Relaxed structures: P63mc GaN(0001)A on Pmn21 AgCd2GaS4(110)

8 cells of GaN(0001)A on 1 of AgCd2GaS4(110), with [11-20] along [001]; the film is strained by +3.8% and −3.2% in the plane and −0.1% along its normal. The learned potential PET-MAD placed the film on the substrate, for up to three pairs of terminations. DFT then relaxed up to 6 Å on each side of the interface, with the rest of the substrate held and the rest of the film rigid, and the same atoms of each slab alone.

The interface (10 Ag, 20 Cd, 82 Ga, 72 N and 40 S atoms), relaxed in r2SCAN+rVV10:
224
Lattice="6.6091 0 0 0 10.6688 0 0 0 64" pbc="T T F"
S 2.608 1.434 7.666
S 5.817 4.287 8.12
Ag 0.316 2.09 8.234
Cd 3.55 3.474 8.624
S 2.611 8.671 8.864
Ga 3.265 0.118 9.355
S 5.586 0.179 9.368
Cd 0.244 8.737 9.494
Ga 6.561 4.816 10.15
S 2.227 4.896 10.211
Cd 3.289 7.12 10.719
S 5.804 6.901 10.752
S 2.552 0.924 11.401
Cd 0.01 1.098 11.514
Ag 3.278 3.331 11.935
S 5.823 3.457 11.851
Ag 0.008 7.913 12.904
S 2.542 7.794 13.045
Cd 3.335 10.179 13.343
S 5.872 10.296 13.453
Cd 0.03 4.174 14.133
S 2.567 4.301 14.231
Ga 3.316 6.408 14.678
S 5.591 6.4 14.688
S 2.287 0.42 15.449
Ga 0.011 0.412 15.459
S 5.872 2.519 15.906
Cd 3.335 2.646 16.004
S 2.567 7.193 16.684
Cd 0.03 7.31 16.794
S 5.847 9.694 17.092
Ag 3.312 9.575 17.232
Ag 0.008 3.448 18.168
S 2.542 3.329 18.308
Cd 3.335 5.713 18.606
S 5.872 5.83 18.716
Cd 0.03 10.377 19.396
S 2.567 10.504 19.494
Ga 3.316 1.943 19.942
S 5.591 1.935 19.951
Ga 0.011 6.615 20.722
S 2.287 6.623 20.712
S 5.872 8.722 21.169
Cd 3.335 8.849 21.267
S 2.567 2.727 21.948
Cd 0.03 2.844 22.057
S 5.847 5.229 22.355
Ag 3.312 5.11 22.496
Ag 0.008 9.651 23.431
S 2.542 9.532 23.571
Cd 3.335 1.248 23.869
S 5.872 1.365 23.979
Cd 0.03 5.912 24.66
S 2.567 6.039 24.757
Ga 3.316 8.146 25.205
S 5.591 8.138 25.214
Ga 0.011 2.149 25.985
S 2.287 2.157 25.976
S 5.872 4.256 26.432
Cd 3.335 4.383 26.53
S 2.567 8.931 27.211
Cd 0.03 9.047 27.32
S 5.847 0.763 27.619
Ag 3.312 0.644 27.759
Cd 3.514 7.184 28.725
S 2.447 4.806 28.879
Ag 6.431 4.724 28.963
S 5.997 7.383 29.003
S 2.444 1.034 30.106
Cd 6.575 1.378 30.051
Ga 3.207 3.099 30.404
S 5.379 3.434 30.849
Ag 2.533 6.136 31.103
Ga 6.159 8.312 31.087
S 5.422 10.342 31.745
S 1.681 8.298 31.818
S 4.921 6.711 32.022
S 1.927 3.875 32.186
Cd 6.25 4.972 33.506
Cd 3.04 10.24 33.477
Ga 6.251 10.258 34.02
Ga 1.365 2.297 34.147
Ga 1.393 7.621 34.115
Ga 2.933 4.878 34.208
Ga 4.631 7.492 34.182
Ga 4.693 2.259 34.43
N 1.268 0.453 34.519
N 4.699 0.44 34.7
N 6.335 3.081 34.68
N 1.363 5.812 34.669
N 3.039 8.381 34.696
N 6.298 8.425 34.655
N 3.017 3.045 34.814
N 4.526 5.688 34.771
Ga 1.349 0.427 36.534
Ga 4.642 0.411 36.635
Ga 6.328 3.149 36.638
Ga 1.317 5.802 36.602
Ga 6.304 8.444 36.632
Ga 3.009 8.458 36.606
Ga 4.629 5.752 36.658
Ga 2.992 3.102 36.752
N 1.335 2.242 37.263
N 4.673 2.265 37.273
N 2.958 4.939 37.298
N 6.301 4.95 37.285
N 1.347 7.62 37.268
N 4.656 7.603 37.273
N 2.982 10.283 37.258
N 6.314 10.273 37.252
Ga 1.342 2.241 39.216
Ga 4.647 2.241 39.216
Ga 2.995 4.908 39.216
Ga 6.299 4.908 39.216
Ga 1.342 7.575 39.216
Ga 4.647 7.575 39.216
Ga 2.995 10.242 39.216
Ga 6.299 10.242 39.216
N 1.342 0.413 39.851
N 4.647 0.413 39.851
N 2.995 3.08 39.851
N 6.299 3.08 39.851
N 1.342 5.747 39.851
N 4.647 5.747 39.851
N 2.995 8.414 39.851
N 6.299 8.414 39.851
Ga 1.341 0.437 41.805
Ga 4.646 0.437 41.805
Ga 2.993 3.104 41.805
Ga 6.298 3.104 41.805
Ga 1.341 5.772 41.805
Ga 4.646 5.772 41.805
Ga 2.993 8.439 41.805
Ga 6.298 8.439 41.805
N 1.342 2.266 42.439
N 4.646 2.266 42.439
N 2.994 4.933 42.439
N 6.298 4.933 42.439
N 1.342 7.6 42.439
N 4.646 7.6 42.439
N 2.994 10.267 42.439
N 6.298 10.267 42.439
Ga 1.342 2.241 44.392
Ga 4.647 2.241 44.392
Ga 2.995 4.908 44.392
Ga 6.299 4.908 44.392
Ga 1.342 7.575 44.392
Ga 4.647 7.575 44.392
Ga 2.995 10.242 44.392
Ga 6.299 10.242 44.392
N 1.342 0.413 45.027
N 4.647 0.413 45.027
N 2.995 3.08 45.027
N 6.299 3.08 45.027
N 1.342 5.747 45.027
N 4.647 5.747 45.027
N 2.995 8.414 45.027
N 6.299 8.414 45.027
Ga 1.341 0.437 46.981
Ga 4.646 0.437 46.981
Ga 2.993 3.104 46.981
Ga 6.298 3.104 46.981
Ga 1.341 5.772 46.981
Ga 4.646 5.772 46.981
Ga 2.993 8.439 46.981
Ga 6.298 8.439 46.981
N 1.342 2.266 47.615
N 4.646 2.266 47.615
N 2.994 4.933 47.615
N 6.298 4.933 47.615
N 1.342 7.6 47.615
N 4.646 7.6 47.615
N 2.994 10.267 47.615
N 6.298 10.267 47.615
Ga 1.342 2.241 49.568
Ga 4.647 2.241 49.568
Ga 2.995 4.908 49.568
Ga 6.299 4.908 49.568
Ga 1.342 7.575 49.568
Ga 4.647 7.575 49.568
Ga 2.995 10.242 49.568
Ga 6.299 10.242 49.568
N 1.342 0.413 50.203
N 4.647 0.413 50.203
N 2.995 3.08 50.203
N 6.299 3.08 50.203
N 1.342 5.747 50.203
N 4.647 5.747 50.203
N 2.995 8.414 50.203
N 6.299 8.414 50.203
Ga 1.343 0.436 52.117
Ga 4.647 5.771 52.117
Ga 4.648 0.465 52.169
Ga 3.014 3.1 52.163
Ga 6.282 3.101 52.163
Ga 1.343 5.8 52.169
Ga 2.977 8.435 52.163
Ga 6.319 8.434 52.163
N 1.343 2.268 52.712
N 2.993 4.937 52.724
N 6.303 4.939 52.724
N 4.648 7.603 52.712
N 2.998 10.273 52.724
N 6.298 10.272 52.724
N 4.648 2.274 52.952
N 1.344 7.608 52.952
Ga 1.344 2.106 54.624
Ga 4.648 7.441 54.624
Ga 3.091 4.952 54.651
Ga 6.205 4.953 54.651
Ga 2.9 10.288 54.651
Ga 6.396 10.287 54.651
Ga 4.648 2.257 55.048
Ga 1.344 7.592 55.048
N 1.343 0.39 55.289
N 4.648 5.725 55.289
N 4.648 0.332 55.394
N 2.863 3.146 55.42
N 6.434 3.146 55.42
N 1.344 5.666 55.394
N 3.129 8.481 55.42
N 6.168 8.48 55.42
Ga 1.344 3.985 56.34
Ga 4.648 9.319 56.34

The strained slab of P63mc GaN(0001)A alone (72 Ga and 72 N atoms), relaxed in r2SCAN+rVV10:
144
Lattice="6.6091 0 0 0 10.6688 0 0 0 35.84" pbc="T T F"
Ga 4.701 2.227 6.95
Ga 1.397 7.561 6.95
Ga 1.301 2.227 6.95
Ga 3.002 4.981 6.971
Ga 4.606 7.562 6.95
Ga 6.306 10.315 6.971
N 1.347 0.405 7.222
N 4.656 0.405 7.222
N 3.002 3.088 7.217
N 6.306 3.111 7.22
N 1.351 5.74 7.222
N 4.652 5.74 7.222
N 3.001 8.445 7.22
N 6.306 8.423 7.217
Ga 1.382 0.424 9.159
Ga 4.622 0.423 9.159
Ga 6.306 3.154 9.15
Ga 1.317 5.758 9.159
Ga 4.686 5.758 9.159
Ga 3.002 8.488 9.15
Ga 3.002 3.105 9.277
Ga 6.306 8.439 9.276
N 1.347 2.269 9.822
N 4.657 2.269 9.822
N 3.002 4.941 9.828
N 1.353 7.603 9.822
N 4.651 7.603 9.822
N 6.306 10.275 9.828
N 6.306 4.943 9.851
N 3.002 10.277 9.851
Ga 1.35 2.244 11.779
Ga 4.655 2.244 11.779
Ga 3.002 4.911 11.779
Ga 6.307 4.911 11.779
Ga 1.35 7.579 11.779
Ga 4.655 7.579 11.779
Ga 3.002 10.246 11.779
Ga 6.307 10.246 11.779
N 1.35 0.416 12.414
N 4.654 0.416 12.414
N 3.002 3.083 12.414
N 6.307 3.083 12.414
N 1.35 5.75 12.414
N 4.654 5.75 12.414
N 3.002 8.417 12.414
N 6.307 8.417 12.414
Ga 1.349 0.441 14.368
Ga 4.653 0.441 14.368
Ga 3.001 3.108 14.368
Ga 6.306 3.108 14.368
Ga 1.349 5.775 14.368
Ga 4.653 5.775 14.368
Ga 3.001 8.442 14.368
Ga 6.306 8.442 14.368
N 1.349 2.269 15.002
N 4.654 2.269 15.002
N 3.002 4.936 15.002
N 6.306 4.936 15.002
N 1.349 7.603 15.002
N 4.654 7.603 15.002
N 3.002 10.271 15.002
N 6.306 10.271 15.002
Ga 1.35 2.244 16.955
Ga 4.655 2.244 16.955
Ga 3.002 4.911 16.955
Ga 6.307 4.911 16.955
Ga 1.35 7.579 16.955
Ga 4.655 7.579 16.955
Ga 3.002 10.246 16.955
Ga 6.307 10.246 16.955
N 1.35 0.416 17.59
N 4.654 0.416 17.59
N 3.002 3.083 17.59
N 6.307 3.083 17.59
N 1.35 5.75 17.59
N 4.654 5.75 17.59
N 3.002 8.417 17.59
N 6.307 8.417 17.59
Ga 1.349 0.441 19.544
Ga 4.653 0.441 19.544
Ga 3.001 3.108 19.544
Ga 6.306 3.108 19.544
Ga 1.349 5.775 19.544
Ga 4.653 5.775 19.544
Ga 3.001 8.442 19.544
Ga 6.306 8.442 19.544
N 1.349 2.269 20.178
N 4.654 2.269 20.178
N 3.002 4.936 20.178
N 6.306 4.936 20.178
N 1.349 7.603 20.178
N 4.654 7.603 20.178
N 3.002 10.271 20.178
N 6.306 10.271 20.178
Ga 1.35 2.244 22.131
Ga 4.655 2.244 22.131
Ga 3.002 4.911 22.131
Ga 6.307 4.911 22.131
Ga 1.35 7.579 22.131
Ga 4.655 7.579 22.131
Ga 3.002 10.246 22.131
Ga 6.307 10.246 22.131
N 1.35 0.416 22.766
N 4.654 0.416 22.766
N 3.002 3.083 22.766
N 6.307 3.083 22.766
N 1.35 5.75 22.766
N 4.654 5.75 22.766
N 3.002 8.417 22.766
N 6.307 8.417 22.766
Ga 1.351 0.439 24.68
Ga 4.655 0.469 24.731
Ga 3.022 3.103 24.726
Ga 6.29 3.104 24.726
Ga 1.351 5.803 24.731
Ga 4.655 5.774 24.68
Ga 2.985 8.438 24.726
Ga 6.326 8.437 24.726
N 1.351 2.272 25.275
N 3.001 4.941 25.286
N 6.31 4.942 25.286
N 4.655 7.606 25.275
N 3.006 10.277 25.286
N 6.305 10.275 25.286
N 4.656 2.277 25.515
N 1.351 7.612 25.515
Ga 1.351 2.11 27.186
Ga 3.099 4.955 27.214
Ga 6.212 4.957 27.214
Ga 4.656 7.444 27.186
Ga 2.908 10.291 27.214
Ga 6.404 10.29 27.214
Ga 4.656 2.261 27.611
Ga 1.351 7.595 27.611
N 1.351 0.394 27.852
N 4.655 5.728 27.852
N 4.656 0.335 27.957
N 2.871 3.149 27.983
N 6.441 3.15 27.983
N 1.351 5.67 27.957
N 3.137 8.484 27.983
N 6.175 8.483 27.983
Ga 1.351 3.988 28.902
Ga 4.656 9.323 28.902

The interface (10 Ag, 20 Cd, 82 Ga, 72 N and 40 S atoms), relaxed in r2SCAN+rVV10:
224
Lattice="6.6091 0 0 0 10.6688 0 0 0 64" pbc="T T F"
S 2.608 1.434 7.718
S 5.817 4.287 8.172
Ag 0.316 2.09 8.287
Cd 3.55 3.474 8.676
S 2.611 8.671 8.917
Ga 3.265 0.118 9.407
S 5.586 0.179 9.421
Cd 0.244 8.737 9.547
Ga 6.561 4.816 10.203
S 2.227 4.896 10.264
S 5.804 6.901 10.805
Cd 3.289 7.12 10.771
S 2.552 0.924 11.453
Cd 0.01 1.098 11.566
S 5.823 3.457 11.903
Ag 3.278 3.331 11.988
Ag 0.008 7.913 12.957
S 2.542 7.794 13.097
Cd 3.335 10.179 13.396
S 5.872 10.296 13.505
Cd 0.03 4.174 14.186
S 2.567 4.301 14.283
Ga 3.316 6.408 14.731
S 5.591 6.4 14.74
Ga 0.011 0.412 15.511
S 2.287 0.42 15.502
S 5.872 2.519 15.959
Cd 3.335 2.646 16.056
S 2.567 7.193 16.737
Cd 0.03 7.31 16.846
S 5.847 9.694 17.145
Ag 3.312 9.575 17.285
Ag 0.008 3.448 18.22
S 2.542 3.329 18.36
Cd 3.335 5.713 18.659
S 5.872 5.83 18.768
Cd 0.03 10.377 19.449
S 2.567 10.504 19.546
Ga 3.316 1.943 19.994
S 5.591 1.935 20.003
Ga 0.011 6.615 20.774
S 2.287 6.623 20.765
S 5.872 8.722 21.222
Cd 3.335 8.849 21.319
S 2.567 2.727 22
Cd 0.03 2.844 22.109
S 5.847 5.229 22.408
Ag 3.312 5.11 22.548
Ag 0.008 9.651 23.483
S 2.542 9.532 23.623
Cd 3.335 1.248 23.922
S 5.872 1.365 24.031
Cd 0.03 5.912 24.712
S 2.567 6.039 24.81
Ga 3.316 8.146 25.257
S 5.591 8.138 25.267
Ga 0.011 2.149 26.037
S 2.287 2.157 26.028
S 5.872 4.256 26.485
Cd 3.335 4.383 26.583
S 2.567 8.931 27.263
Cd 0.03 9.047 27.372
S 5.847 0.763 27.671
Ag 3.312 0.644 27.811
Ag 6.608 5.594 28.649
S 2.487 5.032 28.927
Cd 3.309 7.411 29.152
S 5.777 7.834 29.477
Cd 0.043 1.521 29.913
S 2.576 1.521 30.006
S 5.582 3.796 30.177
Ga 3.358 3.576 30.485
S 2.183 8.418 31.178
Ga 6.543 8.75 31.486
Cd 3.406 10.614 31.77
S 5.98 0.219 31.929
Ag 2.567 6.366 32.374
Cd 6.379 3.933 32.499
S 2.528 3.958 32.669
S 5.194 6.475 32.87
N 6.015 7.952 33.121
N 2.868 10.46 33.813
Ga 1.365 0.545 34.929
Ga 6.138 3.253 34.881
Ga 2.859 8.834 34.945
Ga 4.347 0.537 34.977
Ga 4.569 5.986 35.039
Ga 6.153 8.581 34.972
Ga 2.854 3.368 35.075
Ga 1.215 5.998 35.308
N 6.157 1.397 35.475
N 2.88 6.902 35.526
N 4.505 4.173 35.641
N 2.849 1.598 35.731
N 1.198 4.155 35.67
N 1.135 9.427 35.676
N 4.569 9.417 35.711
N 6.18 6.802 35.75
Ga 6.161 1.49 37.496
Ga 2.855 1.535 37.644
Ga 1.201 4.159 37.636
Ga 4.512 4.182 37.599
Ga 2.878 6.895 37.59
Ga 1.181 9.517 37.601
Ga 4.529 9.516 37.621
Ga 6.16 6.867 37.672
N 1.194 0.682 38.223
N 4.518 0.684 38.226
N 6.155 3.321 38.211
N 1.228 6.016 38.218
N 4.5 6.017 38.228
N 2.853 8.695 38.235
N 2.863 3.364 38.259
N 6.164 8.681 38.276
Ga 1.206 0.653 40.187
Ga 4.511 0.653 40.187
Ga 2.858 3.32 40.187
Ga 6.163 3.32 40.187
Ga 1.206 5.987 40.187
Ga 4.511 5.987 40.187
Ga 2.858 8.654 40.187
Ga 6.163 8.654 40.187
N 2.858 1.491 40.822
N 6.163 1.491 40.822
N 1.206 4.159 40.822
N 4.511 4.159 40.822
N 2.858 6.826 40.822
N 6.163 6.826 40.822
N 1.206 9.493 40.822
N 4.511 9.493 40.822
Ga 2.857 1.516 42.776
Ga 6.162 1.516 42.776
Ga 1.205 4.183 42.776
Ga 4.509 4.183 42.776
Ga 2.857 6.851 42.776
Ga 6.162 6.851 42.776
Ga 1.205 9.518 42.776
Ga 4.509 9.518 42.776
N 1.205 0.677 43.41
N 4.51 0.677 43.41
N 2.858 3.345 43.41
N 6.162 3.345 43.41
N 1.205 6.012 43.41
N 4.51 6.012 43.41
N 2.858 8.679 43.41
N 6.162 8.679 43.41
Ga 1.206 0.653 45.363
Ga 4.511 0.653 45.363
Ga 2.858 3.32 45.363
Ga 6.163 3.32 45.363
Ga 1.206 5.987 45.363
Ga 4.511 5.987 45.363
Ga 2.858 8.654 45.363
Ga 6.163 8.654 45.363
N 2.858 1.491 45.998
N 6.163 1.491 45.998
N 1.206 4.159 45.998
N 4.511 4.159 45.998
N 2.858 6.826 45.998
N 6.163 6.826 45.998
N 1.206 9.493 45.998
N 4.511 9.493 45.998
Ga 2.857 1.516 47.952
Ga 6.162 1.516 47.952
Ga 1.205 4.183 47.952
Ga 4.509 4.183 47.952
Ga 2.857 6.851 47.952
Ga 6.162 6.851 47.952
Ga 1.205 9.518 47.952
Ga 4.509 9.518 47.952
N 1.205 0.677 48.587
N 4.51 0.677 48.587
N 2.858 3.345 48.587
N 6.162 3.345 48.587
N 1.205 6.012 48.587
N 4.51 6.012 48.587
N 2.858 8.679 48.587
N 6.162 8.679 48.587
Ga 1.206 0.653 50.539
Ga 4.511 0.653 50.539
Ga 2.858 3.32 50.539
Ga 6.163 3.32 50.539
Ga 1.206 5.987 50.539
Ga 4.511 5.987 50.539
Ga 2.858 8.654 50.539
Ga 6.163 8.654 50.539
N 2.858 1.491 51.174
N 6.163 1.491 51.174
N 1.206 4.159 51.174
N 4.511 4.159 51.174
N 2.858 6.826 51.174
N 6.163 6.826 51.174
N 1.206 9.493 51.174
N 4.511 9.493 51.174
Ga 2.859 1.517 53.124
Ga 6.164 1.548 53.118
Ga 1.184 4.173 53.125
Ga 4.534 4.173 53.125
Ga 2.859 6.882 53.118
Ga 6.164 6.852 53.124
Ga 1.229 9.507 53.125
Ga 4.489 9.508 53.125
N 6.164 3.35 53.727
N 2.859 8.685 53.727
N 1.219 0.687 53.753
N 4.5 0.688 53.753
N 2.859 3.335 53.754
N 1.196 6.022 53.753
N 4.523 6.022 53.753
N 6.164 8.67 53.754
Ga 0.962 0.521 55.674
Ga 4.762 0.522 55.675
Ga 6.166 3.32 55.747
Ga 2.859 3.522 55.7
Ga 1.458 5.856 55.675
Ga 4.266 5.855 55.674
Ga 2.861 8.654 55.747
Ga 6.163 8.857 55.7
N 6.167 1.527 56.301
N 1.192 4.13 56.276
N 4.528 4.128 56.275
N 2.862 6.862 56.301
N 1.223 9.462 56.275
N 4.496 9.464 56.276

The strained slab of P63mc GaN(0001)A alone (72 Ga and 72 N atoms), relaxed in r2SCAN+rVV10:
144
Lattice="6.6091 0 0 0 10.6688 0 0 0 35.84" pbc="T T F"
N 4.5 2.386 6.633
N 1.195 7.72 6.633
Ga 4.5 0.776 7.743
Ga 3.058 3.197 7.738
Ga 5.942 3.197 7.738
Ga 1.196 6.111 7.743
Ga 2.638 8.531 7.739
Ga 6.363 8.531 7.739
N 1.196 4.143 8.172
N 4.5 9.478 8.171
Ga 1.196 0.674 8.358
Ga 4.5 6.008 8.358
N 2.832 1.47 8.623
N 6.168 1.47 8.623
N 4.5 4.193 8.639
N 2.863 6.804 8.623
N 6.137 6.804 8.623
N 1.196 9.528 8.639
Ga 1.196 4.189 10.302
Ga 4.5 9.523 10.302
Ga 2.865 1.528 10.549
Ga 6.136 1.528 10.549
Ga 2.831 6.863 10.549
Ga 6.169 6.863 10.549
Ga 4.5 4.17 10.558
Ga 1.196 9.505 10.558
N 4.5 0.647 11.111
N 2.819 3.365 11.111
N 6.181 3.365 11.112
N 1.196 5.982 11.111
N 2.877 8.7 11.112
N 6.124 8.7 11.111
N 1.196 0.684 11.153
N 4.5 6.018 11.154
Ga 1.196 0.655 13.073
Ga 4.5 0.655 13.073
Ga 2.848 3.322 13.073
Ga 6.153 3.322 13.073
Ga 1.196 5.99 13.073
Ga 4.5 5.99 13.073
Ga 2.848 8.657 13.073
Ga 6.153 8.657 13.073
N 2.848 1.494 13.708
N 6.153 1.494 13.708
N 1.196 4.161 13.708
N 4.5 4.161 13.708
N 2.848 6.828 13.708
N 6.153 6.828 13.708
N 1.196 9.496 13.708
N 4.5 9.496 13.708
Ga 2.847 1.519 15.662
Ga 6.152 1.519 15.662
Ga 1.195 4.186 15.662
Ga 4.499 4.186 15.662
Ga 2.847 6.853 15.662
Ga 6.152 6.853 15.662
Ga 1.195 9.52 15.662
Ga 4.499 9.52 15.662
N 1.195 0.68 16.297
N 4.5 0.68 16.297
N 2.848 3.347 16.297
N 6.152 3.347 16.297
N 1.195 6.014 16.297
N 4.5 6.014 16.297
N 2.848 8.681 16.297
N 6.152 8.681 16.297
Ga 1.196 0.655 18.25
Ga 4.5 0.655 18.25
Ga 2.848 3.322 18.25
Ga 6.153 3.322 18.25
Ga 1.196 5.99 18.25
Ga 4.5 5.99 18.25
Ga 2.848 8.657 18.25
Ga 6.153 8.657 18.25
N 2.848 1.494 18.884
N 6.153 1.494 18.884
N 1.196 4.161 18.884
N 4.5 4.161 18.884
N 2.848 6.828 18.884
N 6.153 6.828 18.884
N 1.196 9.496 18.884
N 4.5 9.496 18.884
Ga 2.847 1.519 20.838
Ga 6.152 1.519 20.838
Ga 1.195 4.186 20.838
Ga 4.499 4.186 20.838
Ga 2.847 6.853 20.838
Ga 6.152 6.853 20.838
Ga 1.195 9.52 20.838
Ga 4.499 9.52 20.838
N 1.195 0.68 21.473
N 4.5 0.68 21.473
N 2.848 3.347 21.473
N 6.152 3.347 21.473
N 1.195 6.014 21.473
N 4.5 6.014 21.473
N 2.848 8.681 21.473
N 6.152 8.681 21.473
Ga 1.196 0.655 23.425
Ga 4.5 0.655 23.425
Ga 2.848 3.322 23.425
Ga 6.153 3.322 23.425
Ga 1.196 5.99 23.425
Ga 4.5 5.99 23.425
Ga 2.848 8.657 23.425
Ga 6.153 8.657 23.425
N 2.848 1.494 24.06
N 6.153 1.494 24.06
N 1.196 4.161 24.06
N 4.5 4.161 24.06
N 2.848 6.828 24.06
N 6.153 6.828 24.06
N 1.196 9.496 24.06
N 4.5 9.496 24.06
Ga 2.849 1.52 26.01
Ga 6.154 1.55 26.004
Ga 1.174 4.176 26.012
Ga 4.523 4.175 26.011
Ga 2.849 6.885 26.004
Ga 6.154 6.854 26.01
Ga 1.219 9.51 26.011
Ga 4.479 9.51 26.012
N 1.208 0.69 26.64
N 4.49 0.691 26.64
N 2.849 3.338 26.64
N 6.154 3.353 26.614
N 1.186 6.025 26.64
N 4.513 6.024 26.64
N 2.849 8.687 26.614
N 6.153 8.672 26.64
Ga 0.951 0.523 28.561
Ga 4.752 0.524 28.561
Ga 6.156 3.322 28.633
Ga 2.849 3.525 28.587
Ga 1.448 5.859 28.561
Ga 4.256 5.858 28.561
Ga 2.851 8.656 28.633
Ga 6.153 8.859 28.587
N 6.157 1.53 29.187
N 1.181 4.132 29.163
N 4.518 4.131 29.161
N 2.852 6.864 29.187
N 1.213 9.465 29.161
N 4.486 9.467 29.163
